Relaxed structures: P4/ncc Sr3SiO5(110) on Cmc21 Si2N2O(100)

1 cell of Sr3SiO5(110) on 4 of Si2N2O(100), with [1-10] along [001]; the film is strained by +1.8% and −0.7% in the plane and −0.6% along its normal. The learned potential PET-MAD placed the film on the substrate, for up to three pairs of terminations. DFT then relaxed up to 6 Å on each side of the interface, with the rest of the substrate held and the rest of the film rigid, and the same atoms of each slab alone.

The interface (80 N, 120 O, 96 Si and 48 Sr atoms), relaxed in r2SCAN+rVV10:
344
Lattice="9.6977 0 0 0 10.9786 0 0 0 56" pbc="T T F"
O 0.34 1.614 6.52
O 5.189 1.614 6.52
O 0.34 7.104 6.52
O 5.189 7.104 6.52
Si 0.057 1.877 7.989
Si 4.906 1.877 7.989
Si 0.057 7.366 7.989
Si 4.906 7.366 7.989
Si 2.4 3.494 8.548
Si 7.248 3.494 8.548
Si 2.4 8.983 8.548
Si 7.248 8.983 8.548
N 3.216 2.065 8.561
N 8.065 2.065 8.561
N 0.759 3.452 8.585
N 5.608 3.452 8.585
N 3.216 7.554 8.561
N 8.065 7.554 8.561
N 0.759 8.941 8.585
N 5.608 8.941 8.585
N 3.203 4.841 9.079
N 8.052 4.841 9.079
N 3.203 10.331 9.079
N 8.052 10.331 9.079
N 0.746 0.736 9.177
N 5.595 0.736 9.177
N 0.746 6.225 9.177
N 5.595 6.225 9.177
Si 2.412 0.851 9.479
Si 7.26 0.851 9.479
Si 0.031 4.72 9.488
Si 4.88 4.72 9.488
Si 2.412 6.34 9.479
Si 7.26 6.34 9.479
Si 0.031 10.209 9.488
Si 4.88 10.209 9.488
O 2.706 1.145 11.052
O 7.555 1.145 11.052
O 0.224 4.321 11.053
O 5.072 4.321 11.053
O 2.706 6.635 11.052
O 7.555 6.635 11.052
O 0.224 9.81 11.053
O 5.072 9.81 11.053
Si 2.423 0.83 12.622
Si 7.272 0.83 12.622
Si 4.848 4.659 12.622
Si 9.697 4.659 12.622
Si 2.423 6.319 12.622
Si 7.272 6.319 12.622
Si 4.848 10.149 12.622
Si 9.697 10.149 12.622
N 0.749 0.682 12.984
N 5.598 0.682 12.984
N 3.174 4.807 12.984
N 8.023 4.807 12.984
N 0.749 6.172 12.984
N 5.598 6.172 12.984
N 3.174 10.296 12.984
N 8.023 10.296 12.984
N 3.174 2.062 13.561
N 8.023 2.062 13.561
N 0.749 3.427 13.561
N 5.598 3.427 13.561
N 3.174 7.551 13.561
N 8.023 7.551 13.561
N 0.749 8.916 13.561
N 5.598 8.916 13.561
Si 4.848 1.915 13.923
Si 9.697 1.915 13.923
Si 2.423 3.575 13.923
Si 7.272 3.575 13.923
Si 4.848 7.404 13.923
Si 9.697 7.404 13.923
Si 2.423 9.064 13.923
Si 7.272 9.064 13.923
O 0.255 1.574 15.491
O 5.104 1.574 15.491
O 2.679 3.915 15.491
O 7.528 3.915 15.491
O 0.255 7.064 15.491
O 5.104 7.064 15.491
O 2.679 9.405 15.491
O 7.528 9.405 15.491
Si 4.848 1.915 17.059
Si 9.697 1.915 17.059
Si 2.423 3.575 17.059
Si 7.272 3.575 17.059
Si 4.848 7.404 17.059
Si 9.697 7.404 17.059
Si 2.423 9.064 17.059
Si 7.272 9.064 17.059
N 3.174 2.062 17.421
N 8.023 2.062 17.421
N 0.749 3.427 17.421
N 5.598 3.427 17.421
N 3.174 7.551 17.421
N 8.023 7.551 17.421
N 0.749 8.916 17.421
N 5.598 8.916 17.421
N 0.749 0.682 17.998
N 5.598 0.682 17.998
N 3.174 4.807 17.998
N 8.023 4.807 17.998
N 0.749 6.172 17.998
N 5.598 6.172 17.998
N 3.174 10.296 17.998
N 8.023 10.296 17.998
Si 2.423 0.83 18.36
Si 7.272 0.83 18.36
Si 4.848 4.659 18.36
Si 9.697 4.659 18.36
Si 2.423 6.319 18.36
Si 7.272 6.319 18.36
Si 4.848 10.149 18.36
Si 9.697 10.149 18.36
O 2.679 1.171 19.928
O 7.528 1.171 19.928
O 0.255 4.319 19.928
O 5.104 4.319 19.928
O 2.679 6.66 19.928
O 7.528 6.66 19.928
O 0.255 9.808 19.928
O 5.104 9.808 19.928
Si 2.423 0.83 21.496
Si 7.272 0.83 21.496
Si 4.848 4.659 21.496
Si 9.697 4.659 21.496
Si 2.423 6.319 21.496
Si 7.272 6.319 21.496
Si 4.848 10.149 21.496
Si 9.697 10.149 21.496
N 0.749 0.682 21.858
N 5.598 0.682 21.858
N 3.174 4.807 21.858
N 8.023 4.807 21.858
N 0.749 6.172 21.858
N 5.598 6.172 21.858
N 3.174 10.296 21.858
N 8.023 10.296 21.858
N 3.174 2.062 22.435
N 8.023 2.062 22.435
N 0.749 3.427 22.435
N 5.598 3.427 22.435
N 3.174 7.551 22.435
N 8.023 7.551 22.435
N 0.749 8.916 22.435
N 5.598 8.916 22.435
Si 4.848 1.915 22.797
Si 9.697 1.915 22.797
Si 2.423 3.575 22.797
Si 7.272 3.575 22.797
Si 4.848 7.404 22.797
Si 9.697 7.404 22.797
Si 2.423 9.064 22.797
Si 7.272 9.064 22.797
O 0.255 1.498 24.335
O 0.243 6.966 24.322
O 5.102 1.602 24.378
O 2.723 3.943 24.364
O 7.483 3.914 24.373
O 5.065 7.073 24.39
O 2.768 9.396 24.361
O 7.485 9.422 24.366
Si 9.66 1.866 25.885
Si 4.81 1.951 25.933
Si 2.355 3.567 25.907
Si 9.66 7.371 25.868
Si 2.354 9.025 25.893
Si 7.326 9.053 25.943
Si 7.326 3.576 25.959
Si 4.806 7.416 25.96
N 0.68 8.928 26.076
N 0.69 3.413 26.18
N 7.99 7.512 26.243
N 7.995 2.026 26.272
N 3.144 2.07 26.276
N 5.604 3.44 26.336
N 5.605 8.916 26.306
N 3.148 7.56 26.359
N 0.718 6.184 26.828
Si 4.776 10.251 26.801
N 0.701 0.658 26.871
N 5.579 0.707 26.856
N 3.124 4.81 26.922
Si 4.787 4.778 26.881
N 8.014 4.805 26.898
N 5.601 6.213 26.92
N 3.118 10.298 26.878
N 8.016 10.274 26.899
Si 2.364 0.896 27.313
Si 0.009 4.649 27.253
Si 0.012 10.035 27.265
Si 7.289 0.817 27.355
Si 7.337 6.344 27.396
Si 2.33 6.396 27.41
O 0.451 4.261 28.708
O 0.474 9.483 28.663
O 7.448 1.198 28.859
O 2.488 1.25 28.852
O 7.612 6.717 28.887
O 2.396 6.651 28.963
Sr 9.692 1.79 29.322
Sr 9.695 7.176 30.049
Sr 2.507 4.267 30.075
Sr 2.523 9.963 30.088
O 4.63 5.169 30.756
O 4.641 8.932 30.842
O 0.309 0.065 30.967
O 0.006 3.138 31.16
O 1.178 5.501 31.714
O 8.539 8.712 31.743
Sr 6.599 7.145 31.915
O 1.359 8.813 31.989
Si 0.019 9.811 32.017
Sr 7.662 1.537 32.068
Si 4.819 4.315 32.135
Si 0.006 4.415 32.181
Sr 3.146 7.044 32.166
Si 4.761 9.867 32.179
O 3.499 10.929 32.191
O 6.034 3.272 32.308
O 8.389 5.37 32.306
Sr 1.732 1.632 32.436
O 3.41 3.462 32.367
O 6.106 10.727 32.462
O 4.975 5.493 33.289
O 4.573 8.776 33.399
O 9.523 10.648 33.416
O 0.322 3.621 33.58
Sr 4.814 1.602 33.856
Sr 9.638 7.122 33.858
Sr 7.22 4.403 34.44
O 7.239 7.388 34.449
O 7.322 1.824 34.495
O 2.387 6.875 34.498
Sr 2.41 9.782 34.541
Sr 7.261 9.887 34.55
O 2.352 1.327 34.645
Sr 2.43 4.389 34.651
Sr 9.64 1.634 35.212
Sr 4.867 7.123 35.154
O 4.576 3.368 35.693
O 9.427 5.373 35.695
O 0.227 8.859 35.692
O 5.075 10.858 35.691
O 1.245 3.365 36.715
O 6.095 5.373 36.715
O 3.555 8.858 36.717
O 8.402 10.859 36.714
Sr 3.024 1.625 36.965
Sr 6.627 1.624 36.966
Si 4.825 4.369 36.965
Si 9.675 4.37 36.965
Sr 1.777 7.114 36.964
Sr 7.873 7.114 36.965
Si 4.827 9.858 36.964
Si 9.673 9.859 36.965
O 8.402 3.37 37.213
O 3.553 5.369 37.216
O 6.096 8.856 37.214
O 1.245 10.862 37.215
O 5.075 3.368 38.236
O 0.227 5.37 38.237
O 9.425 8.857 38.236
O 4.579 10.862 38.234
Sr 9.674 1.625 38.767
Sr 4.826 7.114 38.768
O 7.25 1.308 39.39
O 2.401 1.941 39.39
Sr 7.249 4.333 39.391
Sr 2.401 4.405 39.393
O 7.251 6.798 39.392
O 2.401 7.432 39.391
Sr 7.249 9.822 39.391
Sr 2.403 9.895 39.389
Sr 4.826 1.624 40.014
Sr 9.674 7.114 40.014
O 9.425 3.368 40.545
O 4.578 5.373 40.547
O 5.076 8.859 40.544
O 0.226 10.858 40.544
O 6.094 3.365 41.568
O 1.246 5.373 41.568
O 8.403 8.858 41.569
O 3.553 10.859 41.566
Sr 1.778 1.624 41.818
Sr 7.873 1.625 41.817
Si 4.826 4.37 41.817
Si 9.674 4.369 41.817
Sr 3.024 7.114 41.817
Sr 6.626 7.114 41.817
Si 4.824 9.859 41.817
Si 9.676 9.858 41.816
O 3.553 3.37 42.066
O 8.402 5.369 42.068
O 1.248 8.856 42.066
O 6.094 10.862 42.067
O 0.226 3.368 43.088
O 5.076 5.37 43.09
O 4.576 8.857 43.088
O 9.427 10.862 43.086
Sr 4.825 1.625 43.619
Sr 9.675 7.114 43.62
O 2.459 1.421 44.177
O 7.214 1.855 44.236
Sr 2.407 4.318 44.179
Sr 7.217 9.926 44.205
Sr 7.275 4.386 44.305
O 2.413 6.787 44.261
O 7.207 7.467 44.282
Sr 2.387 9.831 44.274
Sr 9.668 1.62 44.91
Sr 4.8 7.098 44.875
O 9.448 5.447 45.33
O 0.245 8.726 45.36
O 4.947 10.877 45.488
O 4.608 3.383 45.609
O 1.284 3.464 46.247
O 8.371 10.662 46.377
O 1.283 10.928 46.387
Sr 2.898 1.663 46.525
O 6.186 5.41 46.529
O 3.566 8.735 46.499
O 8.373 3.368 46.626
Si 9.67 4.362 46.557
Sr 7.97 7.22 46.633
Si 0.098 9.853 46.555
Sr 6.782 1.554 46.692
Sr 1.704 7.023 46.658
Si 4.875 4.441 46.828
Si 4.669 9.919 46.79
O 3.688 5.544 47.042
O 6.002 9.032 47.184
O 9.678 5.338 47.858
O 0.036 8.924 47.891
O 4.251 10.958 47.989
O 5.202 3.528 48.175
Sr 4.844 7.248 48.423
Sr 7.521 4.666 48.741
Sr 7.678 9.682 48.878
O 6.983 6.973 49.032
O 7.013 0.966 49.189
Sr 4.974 1.538 49.559

The strained slab of P4/ncc Sr3SiO5(110) alone (80 O, 16 Si and 48 Sr atoms), relaxed in r2SCAN+rVV10:
144
Lattice="9.6977 0 0 0 10.9786 0 0 0 33.6" pbc="T T F"
Sr 0.136 1.656 6.613
O 2.169 2.247 6.986
O 2.145 7.167 7.143
Sr 2.812 4.512 7.351
Sr 2.667 9.478 7.48
Sr 0.024 6.953 7.854
O 0.359 10.656 8.001
O 9.154 3.231 8.193
O 4.864 5.277 8.33
O 4.826 8.834 8.336
O 1.169 5.164 9.086
O 8.503 8.665 9.164
Si 0.015 9.747 9.349
Si 9.523 4.268 9.415
Sr 1.915 1.648 9.492
Sr 3.133 6.955 9.594
Sr 6.533 7.16 9.576
O 1.31 8.742 9.615
Si 4.822 9.816 9.635
O 3.506 10.792 9.575
Sr 7.753 1.568 9.675
Si 4.928 4.34 9.66
O 8.408 5.447 9.679
O 6.121 3.275 9.84
O 3.51 3.516 9.81
O 6.125 10.736 9.922
O 9.488 10.806 10.575
O 0.068 3.296 10.711
O 5.049 5.461 10.865
O 4.624 8.737 10.871
Sr 4.809 1.585 11.273
Sr 9.643 7.086 11.328
O 2.366 1.356 11.941
Sr 7.223 4.347 11.935
O 2.358 6.747 11.922
O 7.251 7.385 11.94
Sr 2.431 9.796 11.884
O 7.305 1.763 12.01
Sr 2.366 4.259 11.98
Sr 7.235 9.876 12.004
Sr 9.688 1.558 12.552
Sr 4.819 7.076 12.639
O 4.566 3.328 13.098
O 9.417 5.333 13.101
O 0.217 8.82 13.098
O 5.065 10.819 13.097
O 1.235 3.325 14.121
O 6.084 5.333 14.121
O 3.544 8.818 14.123
O 8.392 10.819 14.119
Sr 3.014 1.586 14.371
Sr 6.617 1.584 14.371
Si 4.814 4.33 14.371
Si 9.664 4.33 14.371
Sr 1.767 7.074 14.37
Sr 7.863 7.074 14.37
Si 4.817 9.819 14.369
Si 9.663 9.819 14.37
O 8.391 3.331 14.619
O 3.542 5.329 14.621
O 6.086 8.816 14.619
O 1.235 10.822 14.621
O 5.065 3.328 15.642
O 0.217 5.33 15.643
O 9.415 8.817 15.642
O 4.568 10.822 15.639
Sr 9.663 1.585 16.173
Sr 4.815 7.074 16.174
O 7.24 1.268 16.796
O 2.391 1.901 16.796
Sr 7.238 4.294 16.796
Sr 2.391 4.365 16.799
O 7.24 6.759 16.797
O 2.391 7.392 16.797
Sr 7.239 9.782 16.797
Sr 2.393 9.855 16.794
Sr 4.816 1.584 17.42
Sr 9.664 7.074 17.42
O 5.066 8.82 17.95
O 0.216 10.819 17.949
O 9.415 3.328 17.951
O 4.568 5.333 17.953
O 6.084 3.325 18.973
O 1.235 5.333 18.973
O 8.393 8.818 18.975
O 3.543 10.819 18.971
Sr 1.768 1.584 19.224
Sr 7.862 1.586 19.223
Si 4.816 4.33 19.223
Si 9.663 4.33 19.223
Sr 3.014 7.074 19.223
Sr 6.616 7.074 19.222
Si 4.814 9.819 19.223
Si 9.665 9.819 19.221
O 3.543 3.331 19.471
O 8.391 5.329 19.473
O 1.237 8.816 19.472
O 6.084 10.822 19.473
O 0.216 3.328 20.494
O 5.066 5.33 20.495
O 4.566 8.817 20.494
O 9.417 10.822 20.491
Sr 4.815 1.585 21.025
Sr 9.664 7.074 21.026
O 2.449 1.381 21.582
O 7.204 1.815 21.642
Sr 2.397 4.278 21.585
Sr 7.207 9.886 21.61
Sr 7.265 4.346 21.711
O 2.403 6.747 21.666
O 7.197 7.427 21.688
Sr 2.376 9.791 21.68
Sr 9.657 1.58 22.315
Sr 4.79 7.058 22.281
O 9.437 5.407 22.735
O 0.235 8.686 22.766
O 4.937 10.837 22.893
O 4.598 3.343 23.014
O 1.274 3.424 23.653
O 8.361 10.622 23.783
O 1.273 10.888 23.793
Sr 2.888 1.623 23.931
O 6.176 5.37 23.934
O 3.556 8.695 23.905
O 8.363 3.328 24.032
Si 9.66 4.322 23.962
Sr 7.96 7.18 24.039
Si 0.087 9.813 23.961
Sr 6.772 1.515 24.098
Sr 1.694 6.983 24.064
Si 4.865 4.401 24.234
Si 4.659 9.879 24.196
O 3.677 5.504 24.448
O 5.992 8.992 24.59
O 9.668 5.299 25.264
O 0.026 8.885 25.297
O 4.241 10.918 25.395
O 5.192 3.488 25.581
Sr 4.834 7.208 25.829
Sr 7.511 4.626 26.147
Sr 7.667 9.642 26.284
O 6.973 6.934 26.438
O 7.003 0.927 26.595
Sr 4.964 1.499 26.965

The interface (80 N, 120 O, 96 Si and 48 Sr atoms), relaxed in r2SCAN+rVV10:
344
Lattice="9.6977 0 0 0 10.9786 0 0 0 56" pbc="T T F"
O 0.34 1.614 6.846
O 5.189 1.614 6.846
O 0.34 7.104 6.846
O 5.189 7.104 6.846
Si 0.057 1.877 8.314
Si 4.906 1.877 8.314
Si 0.057 7.366 8.314
Si 4.906 7.366 8.314
N 3.216 2.065 8.886
N 8.065 2.065 8.886
N 0.759 3.452 8.911
Si 2.4 3.494 8.873
N 5.608 3.452 8.911
Si 7.248 3.494 8.873
N 3.216 7.554 8.886
N 8.065 7.554 8.886
N 0.759 8.941 8.911
N 5.608 8.941 8.911
Si 2.4 8.983 8.873
Si 7.248 8.983 8.873
N 3.203 4.841 9.404
N 8.052 4.841 9.404
N 3.203 10.331 9.404
N 8.052 10.331 9.404
N 0.746 0.736 9.502
N 5.595 0.736 9.502
N 0.746 6.225 9.502
N 5.595 6.225 9.502
Si 2.412 0.851 9.805
Si 7.26 0.851 9.805
Si 0.031 4.72 9.813
Si 4.88 4.72 9.813
Si 2.412 6.34 9.805
Si 7.26 6.34 9.805
Si 0.031 10.209 9.813
Si 4.88 10.209 9.813
O 2.706 1.145 11.378
O 7.555 1.145 11.378
O 0.224 4.321 11.378
O 5.072 4.321 11.378
O 2.706 6.635 11.378
O 7.555 6.635 11.378
O 0.224 9.81 11.378
O 5.072 9.81 11.378
Si 2.423 0.83 12.947
Si 7.272 0.83 12.947
Si 4.848 4.659 12.947
Si 9.697 4.659 12.947
Si 2.423 6.319 12.947
Si 7.272 6.319 12.947
Si 4.848 10.149 12.947
Si 9.697 10.149 12.947
N 0.749 0.682 13.309
N 5.598 0.682 13.309
N 3.174 4.807 13.309
N 8.023 4.807 13.309
N 0.749 6.172 13.309
N 5.598 6.172 13.309
N 3.174 10.296 13.309
N 8.023 10.296 13.309
N 3.174 2.062 13.886
N 8.023 2.062 13.886
N 0.749 3.427 13.886
N 5.598 3.427 13.886
N 3.174 7.551 13.886
N 8.023 7.551 13.886
N 0.749 8.916 13.886
N 5.598 8.916 13.886
Si 4.848 1.915 14.248
Si 9.697 1.915 14.248
Si 2.423 3.575 14.248
Si 7.272 3.575 14.248
Si 4.848 7.404 14.248
Si 9.697 7.404 14.248
Si 2.423 9.064 14.248
Si 7.272 9.064 14.248
O 0.255 1.574 15.816
O 5.104 1.574 15.816
O 2.679 3.915 15.816
O 7.528 3.915 15.816
O 0.255 7.064 15.816
O 5.104 7.064 15.816
O 2.679 9.405 15.816
O 7.528 9.405 15.816
Si 4.848 1.915 17.384
Si 9.697 1.915 17.384
Si 2.423 3.575 17.384
Si 7.272 3.575 17.384
Si 4.848 7.404 17.384
Si 9.697 7.404 17.384
Si 2.423 9.064 17.384
Si 7.272 9.064 17.384
N 3.174 2.062 17.747
N 8.023 2.062 17.747
N 0.749 3.427 17.747
N 5.598 3.427 17.747
N 3.174 7.551 17.747
N 8.023 7.551 17.747
N 0.749 8.916 17.747
N 5.598 8.916 17.747
N 0.749 0.682 18.323
N 5.598 0.682 18.323
N 3.174 4.807 18.323
N 8.023 4.807 18.323
N 0.749 6.172 18.323
N 5.598 6.172 18.323
N 3.174 10.296 18.323
N 8.023 10.296 18.323
Si 2.423 0.83 18.685
Si 7.272 0.83 18.685
Si 4.848 4.659 18.685
Si 9.697 4.659 18.685
Si 2.423 6.319 18.685
Si 7.272 6.319 18.685
Si 4.848 10.149 18.685
Si 9.697 10.149 18.685
O 2.679 1.171 20.253
O 7.528 1.171 20.253
O 0.255 4.319 20.253
O 5.104 4.319 20.253
O 2.679 6.66 20.253
O 7.528 6.66 20.253
O 0.255 9.808 20.253
O 5.104 9.808 20.253
Si 2.423 0.83 21.821
Si 7.272 0.83 21.821
Si 4.848 4.659 21.821
Si 9.697 4.659 21.821
Si 2.423 6.319 21.821
Si 7.272 6.319 21.821
Si 4.848 10.149 21.821
Si 9.697 10.149 21.821
N 0.749 0.682 22.184
N 5.598 0.682 22.184
N 3.174 4.807 22.184
N 8.023 4.807 22.184
N 0.749 6.172 22.184
N 5.598 6.172 22.184
N 3.174 10.296 22.184
N 8.023 10.296 22.184
N 3.174 2.062 22.76
N 8.023 2.062 22.76
N 0.749 3.427 22.76
N 5.598 3.427 22.76
N 3.174 7.551 22.76
N 8.023 7.551 22.76
N 0.749 8.916 22.76
N 5.598 8.916 22.76
Si 4.848 1.915 23.123
Si 9.697 1.915 23.123
Si 2.423 3.575 23.123
Si 7.272 3.575 23.123
Si 4.848 7.404 23.123
Si 9.697 7.404 23.123
Si 2.423 9.064 23.123
Si 7.272 9.064 23.123
O 0.327 1.574 24.674
O 5.088 1.552 24.695
O 2.675 3.905 24.714
O 7.505 3.96 24.667
O 0.208 7.074 24.712
O 5.219 7.053 24.661
O 7.52 9.378 24.726
O 2.616 9.484 24.656
Si 9.677 1.931 26.211
Si 7.201 3.515 26.197
Si 4.848 7.338 26.22
Si 2.487 9.016 26.194
Si 4.83 1.846 26.282
Si 2.517 3.575 26.309
N 3.141 7.449 26.35
Si 9.648 7.427 26.278
Si 7.198 9.041 26.303
N 7.999 2.012 26.445
N 0.792 3.411 26.621
N 5.561 3.385 26.633
N 0.761 8.918 26.622
N 3.165 2.027 26.669
N 8.003 7.554 26.705
N 5.561 8.858 26.679
Si 9.671 4.772 27.048
N 8.029 4.774 27.069
N 3.179 10.224 27.127
Si 9.616 10.264 27.103
N 0.747 0.708 27.165
N 5.562 6.131 27.223
N 0.772 6.206 27.197
N 7.971 10.335 27.248
N 5.559 0.626 27.258
N 3.164 4.807 27.315
Si 2.464 0.746 27.634
Si 2.508 6.42 27.626
Si 7.221 0.99 27.664
Si 4.856 4.588 27.733
Si 7.242 6.275 27.66
Si 4.812 10.062 27.71
O 2.796 7.223 28.944
O 7.318 1.799 29.003
O 2.678 0.762 29.178
O 7.433 6.204 29.203
O 5.192 4.271 29.257
O 4.893 9.757 29.274
Sr 4.96 1.433 30.162
Sr 5.117 6.915 30.171
Sr 7.478 4.019 30.406
Sr 2.617 9.513 30.405
O 2.88 2.509 31.235
O 7.21 7.991 31.229
O 7.375 0.208 31.263
O 2.729 5.703 31.264
O 6.236 2.537 32.046
O 3.852 8.035 32.042
O 1.477 0.147 32.088
O 8.615 5.638 32.107
Si 2.614 1.321 32.301
Si 7.439 1.408 32.336
Sr 0.913 4.12 32.319
Si 7.476 6.811 32.304
Si 2.654 6.9 32.339
Sr 9.179 9.608 32.32
O 3.996 0.38 32.382
O 8.755 2.394 32.438
Sr 4.322 4.141 32.417
O 6.093 5.873 32.393
O 1.336 7.883 32.435
Sr 5.773 9.632 32.41
O 2.353 2.197 33.683
O 7.736 7.697 33.681
O 7.237 0.576 33.752
O 2.856 6.071 33.756
Sr 7.485 4.133 34.081
Sr 2.609 9.625 34.081
Sr 0.152 1.424 34.73
O 0.245 4.384 34.705
Sr 0.241 6.912 34.729
O 0.153 9.874 34.704
Sr 5.024 1.346 34.787
O 5.016 3.849 34.757
Sr 5.071 6.838 34.789
O 5.076 9.342 34.755
Sr 2.611 4.12 35.406
Sr 7.482 9.612 35.404
O 2.873 0.387 35.914
O 7.72 2.386 35.914
O 7.221 5.874 35.915
O 2.375 7.879 35.917
O 6.2 0.385 36.939
O 1.349 2.387 36.936
O 3.891 5.871 36.938
O 8.74 7.879 36.938
Si 2.621 1.386 37.187
Si 7.472 1.386 37.186
Sr 5.669 4.132 37.187
Sr 9.272 4.13 37.188
Si 2.622 6.876 37.188
Si 7.47 6.875 37.187
Sr 0.821 9.62 37.187
Sr 4.423 9.62 37.187
O 8.742 0.383 37.436
O 3.891 2.39 37.437
O 1.349 5.877 37.436
O 6.198 7.875 37.438
O 2.373 0.384 38.458
O 7.224 2.389 38.456
O 7.72 5.874 38.459
O 2.872 7.876 38.46
Sr 2.621 4.131 38.989
Sr 7.471 9.62 38.99
Sr 0.197 1.349 39.614
Sr 5.048 1.423 39.611
O 0.198 3.814 39.613
O 5.046 4.447 39.613
Sr 0.196 6.84 39.613
Sr 5.047 6.911 39.615
O 0.198 9.305 39.614
O 5.047 9.938 39.614
Sr 7.471 4.13 40.236
Sr 2.622 9.62 40.236
O 7.721 0.387 40.766
O 2.872 2.386 40.766
O 2.373 5.874 40.767
O 7.223 7.879 40.769
O 1.351 0.385 41.791
O 6.198 2.387 41.788
O 8.739 5.871 41.79
O 3.891 7.879 41.79
Si 2.623 1.386 42.038
Si 7.47 1.386 42.039
Sr 0.82 4.132 42.039
Sr 4.423 4.13 42.04
Si 2.621 6.875 42.039
Si 7.471 6.876 42.04
Sr 5.669 9.62 42.039
Sr 9.271 9.62 42.039
O 3.893 0.383 42.288
O 8.739 2.39 42.29
O 6.198 5.877 42.288
O 1.349 7.875 42.29
O 7.222 0.384 43.31
O 2.375 2.389 43.308
O 2.872 5.874 43.311
O 7.721 7.876 43.312
Sr 7.47 4.131 43.842
Sr 2.622 9.62 43.842
O 0.126 4.404 44.441
O 0.268 9.893 44.44
Sr 5.061 1.332 44.454
Sr 0.147 1.4 44.46
O 5.053 3.838 44.471
Sr 5.032 6.82 44.454
Sr 0.247 6.888 44.464
O 5.039 9.324 44.472
Sr 2.576 4.096 45.093
Sr 7.516 9.585 45.092
O 3.002 0.432 45.658
O 7.53 2.458 45.714
O 7.091 5.924 45.662
O 2.557 7.944 45.716
O 1.221 2.281 46.532
O 8.872 7.776 46.54
O 6.129 0.348 46.678
O 3.96 5.837 46.68
O 8.682 0.23 46.831
Sr 5.721 4.093 46.794
O 1.409 5.718 46.844
Sr 4.371 9.581 46.793
Si 7.441 1.311 46.88
Si 2.606 1.455 46.888
Si 2.649 6.8 46.885
Si 7.487 6.946 46.893
Sr 9.233 4.138 46.984
Sr 0.861 9.633 46.97
O 3.709 2.66 47.111
O 6.383 8.15 47.114
O 2.321 0.492 48.16
O 7.776 5.985 48.165
O 7.553 2.052 48.311
O 2.541 7.548 48.312
Sr 2.746 4.346 48.647
Sr 7.345 9.846 48.642
Sr 0.219 1.484 48.993
Sr 0.178 6.999 48.987
O 0.7 3.793 49.175
O 9.396 9.312 49.175

The strained slab of P4/ncc Sr3SiO5(110) alone (80 O, 16 Si and 48 Sr atoms), relaxed in r2SCAN+rVV10:
144
Lattice="9.6977 0 0 0 10.9786 0 0 0 33.6" pbc="T T F"
O 5.566 4.449 7.242
O 4.563 9.88 7.25
Sr 5.047 1.218 7.444
Sr 5.084 6.762 7.44
Sr 7.612 3.916 7.797
Sr 2.505 9.376 7.8
O 7.398 0.635 8.129
O 2.727 6.167 8.116
O 2.944 2.247 8.229
O 7.199 7.748 8.242
O 1.541 0.098 9.307
O 8.591 5.595 9.321
Sr 4.394 4.101 9.424
Si 2.654 1.298 9.511
Si 7.514 1.433 9.531
Si 7.477 6.793 9.523
Si 2.609 6.926 9.539
Sr 5.735 9.582 9.452
O 6.276 2.518 9.559
Sr 0.895 4.16 9.643
O 3.851 8.005 9.594
Sr 9.226 9.654 9.642
O 8.827 2.399 9.712
O 1.297 7.892 9.727
O 4.037 0.463 9.861
O 6.094 5.959 9.867
O 7.419 0.315 10.729
O 2.27 2.323 10.742
O 2.699 5.787 10.716
O 7.856 7.82 10.755
Sr 7.433 4.153 11.322
Sr 2.688 9.645 11.324
Sr 5.127 1.35 11.944
O 0.224 4.397 11.944
Sr 4.997 6.842 11.945
O 0.204 9.895 11.945
Sr 0.192 1.427 11.961
O 4.997 3.845 11.963
Sr 0.233 6.912 11.964
O 5.132 9.339 11.97
Sr 2.651 4.084 12.583
Sr 7.478 9.58 12.59
O 2.889 0.382 13.101
O 7.737 2.381 13.101
O 7.238 5.869 13.102
O 2.391 7.874 13.104
O 6.216 0.38 14.126
O 1.366 2.381 14.123
O 3.907 5.866 14.125
O 8.756 7.874 14.125
Si 2.637 1.381 14.374
Si 7.488 1.381 14.373
Sr 5.686 4.126 14.374
Sr 9.289 4.124 14.375
Si 2.638 6.871 14.374
Si 7.486 6.87 14.374
Sr 0.837 9.614 14.374
Sr 4.439 9.615 14.374
O 8.758 0.378 14.623
O 3.907 2.385 14.624
O 1.365 5.871 14.623
O 6.214 7.87 14.625
O 2.389 0.379 15.645
O 7.24 2.384 15.643
O 7.737 5.869 15.646
O 2.889 7.871 15.647
Sr 2.638 4.126 16.176
Sr 7.487 9.615 16.177
Sr 0.213 1.344 16.801
Sr 5.064 1.417 16.798
O 0.214 3.808 16.8
O 5.063 4.442 16.8
Sr 0.212 6.834 16.8
Sr 5.063 6.906 16.802
O 0.214 9.299 16.801
O 5.063 9.932 16.801
Sr 7.487 4.125 17.423
Sr 2.638 9.615 17.423
O 7.738 0.382 17.953
O 2.888 2.381 17.953
O 2.389 5.869 17.954
O 7.24 7.874 17.956
O 1.367 0.38 18.978
O 6.214 2.381 18.975
O 8.756 5.866 18.977
O 3.907 7.874 18.977
Si 2.64 1.381 19.225
Si 7.486 1.381 19.226
Sr 0.837 4.126 19.226
Sr 4.44 4.124 19.227
Si 2.637 6.87 19.226
Si 7.487 6.871 19.227
Sr 5.686 9.614 19.226
Sr 9.288 9.615 19.226
O 3.909 0.378 19.475
O 8.756 2.385 19.477
O 6.214 5.871 19.475
O 1.365 7.87 19.477
O 7.238 0.379 20.497
O 2.391 2.384 20.495
O 2.888 5.869 20.498
O 7.737 7.871 20.499
Sr 7.486 4.126 21.029
Sr 2.638 9.615 21.029
Sr 5.077 1.327 21.641
Sr 0.163 1.394 21.647
O 0.142 4.399 21.628
Sr 5.048 6.815 21.641
O 0.284 9.888 21.627
O 5.069 3.832 21.658
Sr 0.263 6.883 21.651
O 5.055 9.318 21.659
Sr 2.592 4.091 22.279
Sr 7.533 9.58 22.279
O 3.018 0.427 22.845
O 7.107 5.919 22.849
O 7.546 2.452 22.901
O 2.573 7.939 22.903
O 1.237 2.276 23.719
O 8.888 7.77 23.727
O 6.146 0.343 23.865
O 3.977 5.831 23.867
O 8.698 0.225 24.018
Sr 5.738 4.087 23.981
O 1.425 5.712 24.031
Sr 4.387 9.575 23.98
Si 7.458 1.306 24.067
Si 2.622 1.45 24.075
Si 2.666 6.794 24.072
Si 7.503 6.941 24.08
Sr 9.249 4.132 24.171
Sr 0.877 9.628 24.157
O 3.725 2.655 24.298
O 6.399 8.145 24.301
O 2.337 0.486 25.347
O 7.792 5.98 25.352
O 7.569 2.047 25.498
O 2.557 7.542 25.499
Sr 2.762 4.341 25.834
Sr 7.361 9.841 25.829
Sr 0.235 1.478 26.18
Sr 0.194 6.994 26.174
O 0.716 3.787 26.362
O 9.412 9.307 26.362
